Relaxed point defects in Ge2TeSe (P2/m)

Each is one defect in a periodic cell, named by the atoms that it adds and removes. Nearby atoms may have rearranged, and its site needn't be the most stable one. Unless it was free, the lattice is the bulk crystal's, which may come from another functional.

One Se vacancy (Ge24Se11Te12, charge -2), loosely relaxed in r2SCAN+rVV10:
47
Lattice="6.6909 -7.7751 0.0778 2.5162 7.7751 -8.0383 4.1748 7.7751 8.1161" pbc="T T T"
Ge 3.304 7.841 -7.014
Ge 7.74 1.944 -6.697
Se 2.471 5.761 -5.874
Te 5.883 3.879 -5.566
Te 5.746 7.799 -5.538
Te 3.306 -0.039 -2.476
Te 3.333 3.883 -2.457
Te 9.993 3.865 -2.411
Te 3.299 7.738 -2.432
Se 6.766 -1.877 -2.268
Te 10.042 7.835 -2.261
Se 6.658 9.629 -2.28
Se 6.695 1.967 -2.213
Se 6.729 5.839 -2.21
Ge 5.671 -3.766 -0.952
Ge 5.654 7.807 -0.957
Ge 5.716 11.485 -0.995
Ge 5.612 -0.008 -0.949
Ge 2.173 1.921 -0.937
Ge 8.908 1.91 -0.868
Ge 5.622 3.884 -0.926
Ge 8.919 5.806 -0.856
Ge 8.806 -2.094 -0.739
Ge 9.73 9.746 -0.245
Ge 4.422 9.749 0.943
Ge 7.77 11.551 0.909
Ge 4.405 -1.919 0.974
Ge 7.68 0.076 1.03
Ge 4.375 1.959 0.985
Ge 7.69 3.932 1.032
Ge 4.42 5.844 0.971
Ge 11.153 5.853 1.041
Ge 7.75 7.836 0.973
Ge 7.484 -3.918 1.112
Se 6.584 -1.871 2.302
Se 6.585 1.969 2.329
Se 6.621 5.852 2.301
Se 6.634 9.734 2.273
Te 3.256 3.895 2.495
Te 9.993 0.025 2.576
Te 9.993 3.899 2.58
Te 10.093 7.797 2.584
Te 7.551 3.835 5.842
Se 4.244 5.699 5.768
Se 10.893 1.975 5.899
Ge 9.889 -0.115 7.118
Ge 6.229 5.992 7.33

One Se vacancy (Ge24Se11Te12, charge -1, atomic moments summing to 0.5 μB), loosely relaxed in r2SCAN+rVV10:
47
Lattice="6.6909 -7.7751 0.0778 2.5162 7.7751 -8.0383 4.1748 7.7751 8.1161" pbc="T T T"
Ge 3.401 7.82 -7.008
Ge 7.473 1.908 -6.821
Se 2.49 5.786 -5.862
Te 5.906 3.857 -5.558
Te 5.785 7.792 -5.521
Te 3.319 -0.029 -2.486
Te 3.343 3.884 -2.473
Te 9.985 3.869 -2.413
Te 3.295 7.742 -2.431
Te 10.022 7.813 -2.298
Se 6.651 9.66 -2.257
Se 6.744 -1.926 -2.224
Se 6.699 1.963 -2.207
Se 6.716 5.85 -2.201
Ge 5.678 11.527 -0.985
Ge 5.643 -3.835 -0.923
Ge 5.615 -0.008 -0.938
Ge 2.196 1.927 -0.944
Ge 8.89 1.919 -0.861
Ge 5.622 3.888 -0.92
Ge 8.894 5.808 -0.852
Ge 5.648 7.825 -0.942
Ge 8.842 -2.062 -0.776
Ge 9.564 9.745 -0.387
Ge 7.766 11.558 0.928
Ge 4.44 -1.921 0.99
Ge 7.699 0.081 1.038
Ge 4.399 1.96 0.988
Ge 4.448 5.849 0.998
Ge 11.167 5.836 1.043
Ge 7.743 7.819 0.988
Ge 4.432 9.747 0.96
Ge 7.609 -3.881 1.128
Ge 7.703 3.929 1.051
Se 6.62 -1.885 2.307
Se 6.595 1.964 2.332
Se 6.64 5.865 2.323
Se 6.637 9.737 2.279
Te 3.293 3.896 2.523
Te 10.003 0.03 2.585
Te 10.001 3.903 2.589
Te 10.083 7.779 2.585
Te 7.543 3.854 5.783
Se 4.229 5.759 5.788
Se 10.898 1.954 5.908
Ge 9.837 -0.095 7.138
Ge 6.279 5.944 7.28

One Se vacancy (Ge24Se11Te12, charge -3, atomic moments summing to 0.6 μB), loosely relaxed in r2SCAN+rVV10:
47
Lattice="6.6909 -7.7751 0.0778 2.5162 7.7751 -8.0383 4.1748 7.7751 8.1161" pbc="T T T"
Ge 3.339 7.883 -7.021
Ge 7.759 1.932 -6.611
Se 2.462 5.781 -5.876
Te 5.862 3.892 -5.58
Te 5.75 7.803 -5.573
Te 3.321 -0.047 -2.464
Te 3.314 3.874 -2.438
Te 9.987 3.874 -2.424
Te 3.301 7.756 -2.447
Te 10.043 7.835 -2.256
Se 6.656 9.657 -2.293
Se 6.777 -1.863 -2.235
Se 6.693 1.976 -2.207
Se 6.715 5.841 -2.208
Ge 5.672 -3.784 -0.955
Ge 5.639 7.829 -0.974
Ge 5.714 11.508 -1.008
Ge 5.629 -0.007 -0.94
Ge 2.166 1.892 -0.925
Ge 8.913 1.909 -0.871
Ge 5.624 3.906 -0.919
Ge 8.92 5.814 -0.859
Ge 8.78 -2.151 -0.668
Ge 9.754 9.747 -0.217
Ge 4.406 -1.952 0.923
Ge 4.421 5.849 0.937
Ge 4.42 9.748 0.936
Ge 7.76 11.558 0.893
Ge 7.674 0.059 1.019
Ge 4.377 1.961 0.973
Ge 7.686 3.932 1.033
Ge 11.15 5.858 1.04
Ge 7.748 7.834 0.963
Ge 7.5 -3.961 1.083
Se 6.581 -1.893 2.286
Se 6.585 1.956 2.321
Se 6.618 5.848 2.296
Se 6.631 9.732 2.267
Te 3.274 3.911 2.481
Te 9.995 0.025 2.562
Te 10.004 3.898 2.576
Te 10.034 7.757 2.598
Te 7.566 3.829 5.847
Se 4.252 5.722 5.779
Se 10.912 1.923 5.883
Ge 9.887 -0.094 7.128
Ge 6.217 6.047 7.387

One Te vacancy (Ge24Se12Te11, charge -2, atomic moments summing to 1.2 μB), loosely relaxed in r2SCAN+rVV10:
47
Lattice="6.6909 -7.7751 0.0778 2.5162 7.7751 -8.0383 4.1748 7.7751 8.1161" pbc="T T T"
Ge 7.014 1.939 -7.02
Ge 3.515 7.838 -7.04
Se 9.176 1.937 -5.742
Se 2.474 5.829 -5.749
Te 5.861 3.883 -5.484
Te 5.824 7.799 -5.463
Te 3.358 0.002 -2.422
Te 3.368 3.936 -2.405
Te 10.034 3.787 -2.319
Te 10.042 7.722 -2.332
Se 6.745 -1.899 -2.178
Se 6.746 1.905 -2.15
Se 6.736 9.736 -2.177
Se 6.725 5.815 -2.132
Ge 5.341 7.782 -1.091
Ge 5.659 -3.905 -0.865
Ge 9.008 -1.702 -0.943
Ge 5.666 -0.008 -0.88
Ge 9.018 1.639 -0.935
Ge 2.225 1.93 -0.877
Ge 5.656 3.911 -0.852
Ge 5.638 11.61 -0.879
Ge 8.901 5.814 -0.767
Ge 8.921 9.705 -0.81
Ge 7.909 -3.527 0.832
Ge 7.949 3.502 0.816
Ge 7.411 7.732 0.81
Ge 4.439 -1.918 1.024
Ge 4.447 1.974 1.018
Ge 4.587 5.877 1.012
Ge 4.506 9.703 1.042
Ge 7.715 0.02 1.138
Ge 11.12 5.876 1.104
Ge 7.719 11.682 1.081
Se 6.677 5.867 2.259
Se 6.671 9.704 2.328
Se 6.641 -1.941 2.353
Se 6.638 1.956 2.362
Te 3.327 3.956 2.502
Te 10.025 3.884 2.59
Te 10.007 7.803 2.57
Te 10.029 0.017 2.666
Te 7.537 3.881 5.672
Se 4.215 5.813 5.881
Se 10.914 1.94 5.973
Ge 9.828 -0.04 7.234
Ge 6.405 5.808 7.221

One Te vacancy (Ge24Se12Te11, charge -1, atomic moments summing to 0.6 μB), loosely relaxed in r2SCAN+rVV10:
47
Lattice="6.6909 -7.7751 0.0778 2.5162 7.7751 -8.0383 4.1748 7.7751 8.1161" pbc="T T T"
Ge 3.54 7.843 -7.053
Ge 7.014 1.926 -7.034
Se 2.497 5.812 -5.772
Se 9.186 1.961 -5.748
Te 5.863 3.866 -5.497
Te 5.801 7.808 -5.455
Te 3.351 0.03 -2.427
Te 3.337 4.025 -2.392
Te 10.069 7.708 -2.363
Te 10.037 3.697 -2.339
Se 6.713 -1.884 -2.175
Se 6.742 1.885 -2.153
Se 6.747 5.801 -2.167
Se 6.769 9.721 -2.196
Ge 5.382 7.781 -1.115
Ge 5.645 -3.889 -0.88
Ge 8.883 -1.729 -0.859
Ge 5.625 -0.001 -0.861
Ge 8.937 1.61 -0.911
Ge 2.217 1.961 -0.889
Ge 5.647 3.914 -0.898
Ge 8.948 9.697 -0.852
Ge 5.648 11.582 -0.905
Ge 8.935 5.769 -0.845
Ge 7.471 7.708 0.783
Ge 7.811 -3.622 0.955
Ge 4.446 -1.903 1.045
Ge 4.44 1.988 1.047
Ge 7.84 3.711 0.966
Ge 4.58 5.879 0.994
Ge 4.55 9.697 1.026
Ge 11.178 5.853 1.095
Ge 7.752 11.666 1.053
Ge 7.702 0.075 1.185
Se 6.711 5.802 2.252
Se 6.703 9.658 2.3
Se 6.622 -1.914 2.398
Se 6.614 1.993 2.425
Te 3.322 3.974 2.518
Te 10.08 3.877 2.598
Te 10.032 7.781 2.557
Te 10.063 0.025 2.658
Te 7.547 3.887 5.655
Se 4.223 5.81 5.869
Se 10.919 1.961 5.96
Ge 9.837 -0.036 7.22
Ge 6.395 5.81 7.205

One Te vacancy (Ge24Se12Te11, charge -3, atomic moments summing to 0.6 μB), relaxed in r2SCAN+rVV10:
47
Lattice="6.6909 -7.7751 0.0778 2.5162 7.7751 -8.0383 4.1748 7.7751 8.1161" pbc="T T T"
Ge 3.481 7.822 -6.985
Ge 7.021 1.896 -6.946
Se 9.155 1.868 -5.671
Se 2.457 5.783 -5.721
Te 5.883 3.896 -5.472
Te 5.85 7.797 -5.473
Te 3.331 -0.001 -2.4
Te 3.36 3.846 -2.396
Te 10.031 3.851 -2.294
Te 10.022 7.724 -2.3
Se 6.687 -1.966 -2.19
Se 6.775 1.898 -2.155
Se 6.701 5.835 -2.101
Se 6.744 9.757 -2.128
Ge 9.084 -1.594 -1.194
Ge 9.131 1.61 -0.98
Ge 5.33 7.844 -1.047
Ge 5.671 -0.018 -0.918
Ge 5.637 11.646 -0.859
Ge 5.674 -3.96 -0.759
Ge 2.194 1.921 -0.808
Ge 5.661 3.908 -0.84
Ge 8.935 9.701 -0.762
Ge 8.852 5.816 -0.709
Ge 8.062 -3.298 0.559
Ge 8.029 3.393 0.683
Ge 7.392 7.754 0.841
Ge 4.449 -1.932 1.01
Ge 4.425 1.959 0.975
Ge 4.588 5.877 1.021
Ge 7.721 0.046 1.073
Ge 11.088 5.874 1.129
Ge 4.523 9.701 1.081
Ge 7.725 11.677 1.107
Se 6.7 -1.938 2.247
Se 6.645 1.972 2.297
Se 6.656 5.923 2.299
Te 3.264 3.944 2.41
Se 6.679 9.723 2.378
Te 9.955 3.877 2.575
Te 9.928 7.761 2.597
Te 9.99 0.017 2.653
Te 7.539 3.867 5.718
Se 4.217 5.825 5.903
Se 10.891 1.913 6.011
Ge 9.811 -0.05 7.267
Ge 6.428 5.806 7.25

One Ge vacancy (Ge23Se12Te12, charge -2), relaxed in r2SCAN+rVV10:
47
Lattice="6.6909 -7.7751 0.0778 2.5162 7.7751 -8.0383 4.1748 7.7751 8.1161" pbc="T T T"
Ge 7.064 2.009 -7.019
Se 2.484 5.822 -5.86
Se 9.173 1.973 -5.79
Te 5.816 3.93 -5.514
Te 3.334 3.862 -2.462
Te 3.351 7.749 -2.482
Te 3.343 -0.025 -2.436
Te 10.036 3.86 -2.396
Se 6.733 -1.944 -2.197
Se 6.735 1.934 -2.196
Se 6.742 5.824 -2.188
Se 6.744 9.714 -2.189
Ge 5.641 -3.907 -0.92
Ge 5.634 -0.024 -0.915
Ge 8.926 1.916 -0.856
Ge 2.227 1.958 -0.867
Ge 5.647 3.857 -0.913
Ge 5.661 7.749 -0.929
Ge 5.658 11.653 -0.917
Ge 8.91 -1.967 -0.84
Ge 8.931 5.81 -0.832
Ge 8.923 9.715 -0.819
Ge 4.405 -1.854 1.033
Ge 4.426 1.89 1.008
Ge 7.745 3.878 1.044
Ge 4.458 5.827 0.961
Ge 7.753 7.792 1.048
Ge 4.466 9.721 0.984
Ge 7.667 -3.92 1.063
Ge 7.707 -0.01 1.054
Ge 11.257 5.831 1.086
Ge 7.683 11.734 1.076
Se 6.64 -1.942 2.334
Se 6.654 1.956 2.317
Se 6.647 5.824 2.315
Se 6.645 9.701 2.327
Te 3.333 0.033 2.504
Te 3.33 3.892 2.493
Te 10.031 -0.009 2.583
Te 10.022 3.89 2.595
Te 10.064 7.803 2.585
Te 7.501 3.881 5.647
Te 7.559 -0.013 5.677
Se 10.901 1.954 5.941
Se 4.208 5.821 5.875
Ge 6.401 5.793 7.25
Ge 9.788 -0.006 7.261

One interstitial Se atom (Ge24Se13Te12, charge -2), relaxed in r2SCAN+rVV10:
49
Lattice="6.6909 -7.7751 0.0778 2.5162 7.7751 -8.0383 4.1748 7.7751 8.1161" pbc="T T T"
Ge 3.56 7.773 -7.062
Ge 6.957 1.981 -7.048
Se 2.463 5.875 -5.781
Se 9.161 1.938 -5.719
Te 5.863 3.93 -5.506
Te 3.343 -0.043 -2.459
Te 3.355 3.86 -2.457
Te 3.346 7.755 -2.414
Te 9.977 3.788 -2.342
Te 9.999 7.819 -2.34
Se 6.743 -1.99 -2.185
Se 6.75 1.915 -2.185
Se 6.728 5.842 -2.154
Se 6.765 9.732 -2.167
Ge 5.644 -3.884 -0.903
Ge 5.605 0.01 -0.891
Ge 2.248 1.904 -0.918
Ge 5.657 3.827 -0.92
Ge 5.649 7.804 -0.896
Ge 5.635 11.628 -0.912
Ge 8.906 -1.991 -0.828
Ge 8.881 1.9 -0.76
Ge 8.903 5.807 -0.833
Ge 8.923 9.744 -0.744
Ge 4.422 -1.945 0.883
Ge 4.458 1.919 0.893
Ge 4.5 9.763 0.905
Ge 7.734 3.862 1.042
Ge 4.476 5.855 0.979
Ge 7.777 11.652 1.041
Ge 7.717 -3.858 1.077
Ge 7.748 0.041 1.058
Ge 11.167 5.876 1.054
Ge 7.723 7.834 1.066
Se 6.595 -1.972 2.34
Se 6.617 1.934 2.314
Se 6.652 5.82 2.301
Se 6.63 9.748 2.333
Te 3.357 0.018 2.481
Te 3.382 3.845 2.491
Te 10.098 0.099 2.566
Te 10.037 3.908 2.562
Te 10.023 7.8 2.604
Se 8.779 -1.942 4.133
Te 7.507 3.87 5.706
Se 4.272 5.86 5.848
Se 10.909 1.949 5.949
Ge 9.838 -0.027 7.189
Ge 6.444 5.833 7.307

One interstitial Te atom (Ge24Se12Te13, charge -2), relaxed in r2SCAN+rVV10:
49
Lattice="6.6909 -7.7751 0.0778 2.5162 7.7751 -8.0383 4.1748 7.7751 8.1161" pbc="T T T"
Ge 6.957 1.993 -7.018
Ge 3.551 7.779 -7.049
Se 2.451 5.913 -5.751
Se 9.174 1.955 -5.704
Te 5.858 3.955 -5.495
Te 3.348 -0.067 -2.47
Te 3.373 3.846 -2.477
Te 3.348 7.753 -2.415
Te 9.952 3.758 -2.264
Te 9.957 7.877 -2.254
Se 6.755 -2.026 -2.217
Se 6.757 1.903 -2.207
Se 6.743 5.852 -2.151
Se 6.768 9.767 -2.156
Ge 5.653 -3.89 -0.918
Ge 8.913 -2.015 -0.852
Ge 5.608 -0.015 -0.917
Ge 2.249 1.894 -0.947
Ge 5.67 3.823 -0.94
Ge 5.65 7.823 -0.904
Ge 5.636 11.629 -0.869
Ge 8.878 5.817 -0.778
Ge 8.828 1.845 -0.732
Ge 8.896 9.805 -0.681
Ge 4.404 -1.961 0.841
Ge 4.486 1.859 0.83
Ge 4.5 5.845 0.924
Ge 4.554 9.816 0.877
Ge 7.712 -3.883 1.037
Ge 7.748 0.038 1.016
Ge 7.731 3.842 1.049
Ge 11.158 5.902 1.079
Ge 7.709 7.839 1.086
Ge 7.774 11.678 1.066
Se 6.569 -2.015 2.297
Se 6.614 1.898 2.304
Se 6.637 5.81 2.297
Te 3.425 3.787 2.404
Se 6.624 9.76 2.354
Te 3.375 0.003 2.458
Te 10.122 0.129 2.49
Te 10.032 3.909 2.562
Te 10.004 7.815 2.628
Te 8.779 -1.942 4.135
Te 7.488 3.884 5.726
Se 10.897 1.932 5.934
Se 4.3 5.903 5.893
Ge 9.843 -0.004 7.23
Ge 6.465 5.848 7.35

One interstitial Te atom (Ge24Se12Te13, charge -1, atomic moments summing to 0.6 μB), relaxed in r2SCAN+rVV10:
49
Lattice="6.6909 -7.7751 0.0778 2.5162 7.7751 -8.0383 4.1748 7.7751 8.1161" pbc="T T T"
Ge 6.958 1.997 -6.997
Ge 3.56 7.79 -7.034
Se 9.187 1.971 -5.694
Se 2.451 5.925 -5.723
Te 5.882 3.968 -5.475
Te 3.324 -0.08 -2.494
Te 3.381 3.832 -2.503
Te 3.375 7.737 -2.447
Se 6.755 -2.038 -2.245
Se 6.781 1.888 -2.233
Te 9.986 3.815 -2.244
Se 6.759 5.859 -2.16
Te 9.935 7.916 -2.209
Se 6.752 9.787 -2.112
Ge 5.616 -0.047 -0.979
Ge 2.249 1.89 -0.97
Ge 5.682 3.821 -0.965
Ge 5.645 -3.902 -0.934
Ge 8.925 -2.028 -0.89
Ge 5.654 7.785 -0.895
Ge 8.839 1.777 -0.761
Ge 8.875 5.853 -0.751
Ge 5.676 11.683 -0.842
Ge 8.878 9.822 -0.649
Ge 4.397 -1.957 0.838
Ge 4.502 1.84 0.799
Ge 4.507 5.81 0.898
Ge 4.543 9.887 0.909
Ge 7.73 -3.917 1.005
Ge 7.706 -0.019 0.989
Ge 7.727 3.878 1.043
Ge 11.148 5.916 1.116
Ge 7.699 7.841 1.114
Ge 7.765 11.709 1.127
Se 6.575 -2.007 2.254
Se 6.629 1.876 2.26
Se 6.622 5.803 2.309
Te 3.446 3.748 2.359
Se 6.6 9.775 2.382
Te 3.391 0.009 2.457
Te 10.085 0.071 2.469
Te 10.006 3.927 2.595
Te 10 7.83 2.651
Te 8.777 -1.941 4.135
Te 7.471 3.878 5.731
Se 10.886 1.918 5.922
Se 4.292 5.895 5.933
Ge 9.826 0.029 7.259
Ge 6.469 5.846 7.35

One interstitial Ge atom (Ge25Se12Te12, charge +2), relaxed in r2SCAN+rVV10:
49
Lattice="6.6909 -7.7751 0.0778 2.5162 7.7751 -8.0383 4.1748 7.7751 8.1161" pbc="T T T"
Ge 3.505 7.739 -7.058
Ge 7 1.913 -7.036
Se 2.428 5.8 -5.766
Se 9.143 1.904 -5.677
Te 5.835 3.876 -5.556
Te 5.848 7.69 -5.566
Te 3.352 3.802 -2.481
Te 3.347 7.709 -2.472
Te 3.336 -0.065 -2.432
Te 9.968 3.824 -2.349
Te 9.952 7.763 -2.341
Se 6.74 -1.99 -2.223
Se 6.74 1.856 -2.186
Se 6.702 5.778 -2.205
Se 6.723 9.715 -2.222
Ge 2.176 1.898 -0.951
Ge 5.649 11.651 -0.971
Ge 5.666 -3.927 -0.927
Ge 8.928 -2.029 -0.881
Ge 5.661 -0.09 -0.935
Ge 5.634 3.828 -0.929
Ge 5.635 7.717 -0.938
Ge 8.847 1.745 -0.787
Ge 8.834 5.786 -0.823
Ge 8.807 9.801 -0.807
Ge 4.318 -2.009 0.874
Ge 4.546 1.787 0.931
Ge 4.51 5.8 0.94
Ge 4.495 9.838 0.915
Ge 7.716 7.765 1.049
Ge 7.698 -3.922 1.088
Ge 7.703 -0.068 1.098
Ge 7.715 3.873 1.059
Ge 11.109 5.844 1.082
Ge 7.688 11.674 1.062
Se 6.63 1.872 2.343
Se 6.645 5.811 2.319
Se 6.606 9.729 2.311
Se 6.619 -1.993 2.407
Te 10.076 -0.006 2.546
Te 3.4 3.819 2.456
Te 9.998 3.884 2.597
Te 9.993 7.785 2.606
Ge 8.773 -1.985 4.127
Te 7.501 3.906 5.693
Se 4.213 5.808 5.751
Se 10.895 1.913 5.886
Ge 9.823 -0.037 7.156
Ge 6.514 5.824 7.298

One interstitial Ge atom (Ge25Se12Te12, charge +1, atomic moments summing to 0.6 μB), relaxed in r2SCAN+rVV10:
49
Lattice="6.6909 -7.7751 0.0778 2.5162 7.7751 -8.0383 4.1748 7.7751 8.1161" pbc="T T T"
Ge 3.524 7.741 -7.056
Ge 6.987 1.921 -7.049
Se 2.429 5.81 -5.77
Se 9.144 1.902 -5.691
Te 5.841 3.867 -5.546
Te 5.847 7.715 -5.54
Te 3.344 3.803 -2.481
Te 3.338 7.705 -2.471
Te 3.331 -0.055 -2.443
Te 9.974 3.807 -2.347
Te 9.944 7.768 -2.329
Se 6.741 -2 -2.22
Se 6.739 1.862 -2.178
Se 6.709 5.785 -2.208
Se 6.725 9.721 -2.211
Ge 5.656 11.659 -0.965
Ge 5.647 -3.927 -0.93
Ge 8.924 -2.033 -0.87
Ge 5.648 -0.096 -0.941
Ge 2.188 1.89 -0.938
Ge 5.64 3.828 -0.935
Ge 5.643 7.72 -0.945
Ge 8.845 1.739 -0.77
Ge 8.844 5.777 -0.818
Ge 8.827 9.803 -0.795
Ge 4.33 -1.993 0.872
Ge 4.528 1.784 0.922
Ge 4.505 5.808 0.937
Ge 4.503 9.85 0.898
Ge 7.694 -3.916 1.08
Ge 7.693 -0.071 1.089
Ge 7.705 3.871 1.066
Ge 11.113 5.848 1.071
Ge 7.707 7.761 1.056
Ge 7.7 11.681 1.066
Se 6.63 1.868 2.338
Se 6.639 5.804 2.329
Se 6.61 9.723 2.304
Se 6.653 -2.005 2.411
Te 3.405 3.819 2.447
Te 10.067 0.002 2.543
Te 10.007 3.888 2.593
Te 9.999 7.786 2.603
Ge 8.766 -1.983 4.121
Te 7.5 3.876 5.667
Se 4.179 5.819 5.751
Se 10.893 1.913 5.9
Ge 9.828 -0.046 7.163
Ge 6.503 5.809 7.299

Ge in place of one Se atom (Ge25Se11Te12, charge -2), relaxed in r2SCAN+rVV10:
48
Lattice="6.6909 -7.7751 0.0778 2.5162 7.7751 -8.0383 4.1748 7.7751 8.1161" pbc="T T T"
Ge 7.105 1.961 -6.955
Ge 3.511 7.939 -6.997
Se 2.46 5.825 -5.8
Ge 9.161 1.955 -5.483
Te 5.826 3.921 -5.535
Te 3.338 -0.028 -2.458
Te 3.347 7.729 -2.459
Te 3.326 3.854 -2.439
Te 10.041 3.873 -2.409
Se 6.739 -1.954 -2.172
Se 6.726 1.942 -2.206
Se 6.736 5.83 -2.209
Se 6.768 9.732 -2.164
Ge 5.644 -3.891 -0.887
Ge 5.648 -0.023 -0.933
Ge 2.194 1.906 -0.885
Ge 8.94 1.91 -0.883
Ge 5.65 3.88 -0.941
Ge 8.931 5.817 -0.863
Ge 5.652 7.778 -0.941
Ge 5.684 11.624 -0.937
Ge 8.861 -2.052 -0.743
Ge 9.082 9.721 -0.707
Ge 4.472 5.852 0.943
Ge 4.463 9.746 0.946
Ge 4.482 -1.931 0.988
Ge 7.706 -0.006 1.029
Ge 4.451 1.963 0.968
Ge 7.72 3.893 1.025
Ge 11.162 5.862 1.048
Ge 7.719 7.785 1.026
Ge 7.703 11.706 1.035
Ge 7.686 -4.02 1.115
Se 6.644 -1.923 2.323
Se 6.641 1.944 2.303
Se 6.641 5.821 2.309
Se 6.635 9.727 2.306
Te 3.346 0.023 2.5
Te 3.358 3.918 2.496
Te 10.029 0.026 2.559
Te 10.022 3.902 2.569
Te 10.003 7.784 2.584
Te 7.547 0 5.684
Te 7.544 3.871 5.7
Se 4.228 5.847 5.848
Se 10.916 1.934 5.936
Ge 9.858 -0.011 7.229
Ge 6.353 5.877 7.261

Ge in place of one Te atom (Ge25Se12Te11, charge -2), relaxed in r2SCAN+rVV10:
48
Lattice="6.6909 -7.7751 0.0778 2.5162 7.7751 -8.0383 4.1748 7.7751 8.1161" pbc="T T T"
Ge 6.988 1.955 -7.045
Ge 3.532 7.82 -7.011
Se 2.459 5.828 -5.754
Se 9.167 1.963 -5.714
Te 5.864 3.9 -5.496
Te 5.846 7.792 -5.467
Ge 3.381 7.751 -2.479
Te 3.349 -0.016 -2.431
Te 10.047 3.848 -2.353
Te 3.372 3.869 -2.424
Te 10.038 7.743 -2.339
Se 6.753 -1.92 -2.192
Se 6.764 1.911 -2.187
Se 6.732 5.799 -2.164
Se 6.723 9.725 -2.162
Ge 5.457 7.749 -0.992
Ge 5.671 -3.86 -0.902
Ge 9.048 -1.803 -0.915
Ge 5.684 -0.019 -0.917
Ge 9.045 1.754 -0.911
Ge 2.24 1.934 -0.89
Ge 5.684 3.832 -0.917
Ge 5.653 11.638 -0.898
Ge 8.905 5.784 -0.817
Ge 8.897 9.701 -0.805
Ge 7.601 7.77 0.948
Ge 7.793 -3.747 0.982
Ge 4.456 -1.918 1.014
Ge 7.744 0.032 1.049
Ge 4.452 1.958 1.015
Ge 7.771 3.824 1.015
Ge 4.479 5.841 0.962
Ge 4.427 9.738 0.969
Ge 11.126 5.865 1.087
Ge 7.709 11.677 1.088
Se 6.653 -1.921 2.333
Se 6.648 1.936 2.346
Se 6.648 5.829 2.302
Se 6.627 9.711 2.322
Te 3.342 3.919 2.532
Te 10.034 0.012 2.599
Te 10.026 3.911 2.618
Te 10.016 7.807 2.589
Te 7.518 3.874 5.686
Se 4.222 5.843 5.878
Se 10.913 1.955 5.957
Ge 9.835 -0.003 7.231
Ge 6.402 5.822 7.232

One Se vacancy (Ge48Se23Te24, charge +2), relaxed in r2SCAN+rVV10:
95
Lattice="9.2071 -7.7751 -7.9604 9.2071 7.7751 -7.9604 10.8657 -7.7751 8.1939" pbc="T T T"
Se 18.394 -1.98 -13.694
Te 12.538 -3.902 -10.417
Te 12.517 0.008 -10.379
Te 12.516 3.876 -10.376
Te 19.238 -3.891 -10.305
Se 15.898 -1.922 -10.129
Se 15.891 1.944 -10.1
Ge 11.372 -5.843 -8.874
Ge 14.79 -3.902 -8.855
Ge 11.351 -1.995 -8.903
Ge 11.371 1.945 -8.876
Ge 11.34 5.89 -8.884
Ge 18.063 -5.837 -8.798
Ge 21.503 -3.898 -8.752
Ge 18.055 -1.941 -8.799
Ge 14.783 -0.001 -8.836
Ge 24.842 -5.838 -8.727
Ge 10.344 -7.941 -7.055
Ge 10.372 -3.69 -7.075
Ge 13.699 -5.834 -7.014
Ge 13.747 -1.92 -6.957
Ge 10.313 0.042 -6.964
Ge 10.306 3.848 -6.965
Ge 16.991 -7.772 -6.936
Ge 20.419 -5.831 -6.891
Ge 16.992 -3.892 -6.937
Ge 20.408 -1.946 -6.893
Ge 17.002 0.008 -6.92
Ge 13.722 1.943 -6.948
Ge 23.662 -7.782 -6.822
Ge 23.661 -3.879 -6.825
Se 15.86 -5.833 -5.67
Se 9.195 -1.91 -5.735
Se 9.173 1.945 -5.695
Se 15.889 -9.717 -5.645
Se 22.569 -9.716 -5.561
Se 15.893 -1.948 -5.646
Se 15.889 1.943 -5.636
Te 12.534 -7.772 -5.479
Se 22.577 -5.833 -5.543
Te 12.539 -3.882 -5.479
Te 19.244 -7.77 -5.379
Te 19.243 -3.89 -5.378
Te 12.579 0.002 -5.411
Te 19.254 0.005 -5.373
Te 12.573 3.89 -5.415
Te 25.981 -7.746 -5.321
Te 3.336 -0.004 -2.461
Te 9.99 -7.775 -2.373
Te 9.991 -3.899 -2.37
Te 16.686 -11.658 -2.318
Te 16.723 -7.784 -2.282
Te 16.719 -3.897 -2.283
Te 10.032 -0.012 -2.345
Te 16.682 -0.02 -2.322
Se 6.694 -1.975 -2.17
Se 6.698 1.939 -2.183
Se 13.391 -9.724 -2.082
Se 13.385 -5.836 -2.094
Se 13.388 -1.948 -2.082
Se 13.406 1.938 -2.059
Se 20.09 -9.71 -2.04
Se 20.101 -5.838 -2.023
Se 20.091 -1.966 -2.043
Ge 5.57 -3.888 -0.874
Ge 5.583 0.001 -0.896
Ge 15.559 -9.718 -0.764
Ge 12.266 -7.777 -0.819
Ge 8.856 -5.836 -0.824
Ge 15.549 -5.837 -0.759
Ge 12.267 -3.898 -0.817
Ge 8.85 -1.959 -0.837
Ge 15.556 -1.955 -0.766
Ge 12.296 -0.003 -0.79
Ge 18.975 -0.004 -0.759
Ge 18.978 -11.676 -0.748
Ge 18.991 -7.779 -0.743
Ge 18.989 -3.894 -0.748
Ge 17.714 -13.611 1.032
Ge 7.795 -3.894 1.04
Ge 4.534 -1.966 1.006
Ge 17.892 -9.716 1.107
Ge 14.474 -7.775 1.105
Ge 11.212 -5.833 1.06
Ge 17.887 -5.831 1.119
Ge 14.473 -3.889 1.107
Ge 17.893 -1.952 1.102
Ge 11.203 -1.944 1.07
Se 13.361 -9.728 2.395
Se 13.369 -5.835 2.387
Te 16.776 -11.697 2.639
Te 16.74 -7.779 2.646
Te 10.046 -3.893 2.587
Te 16.739 -3.878 2.645
Se 10.875 -5.837 5.948
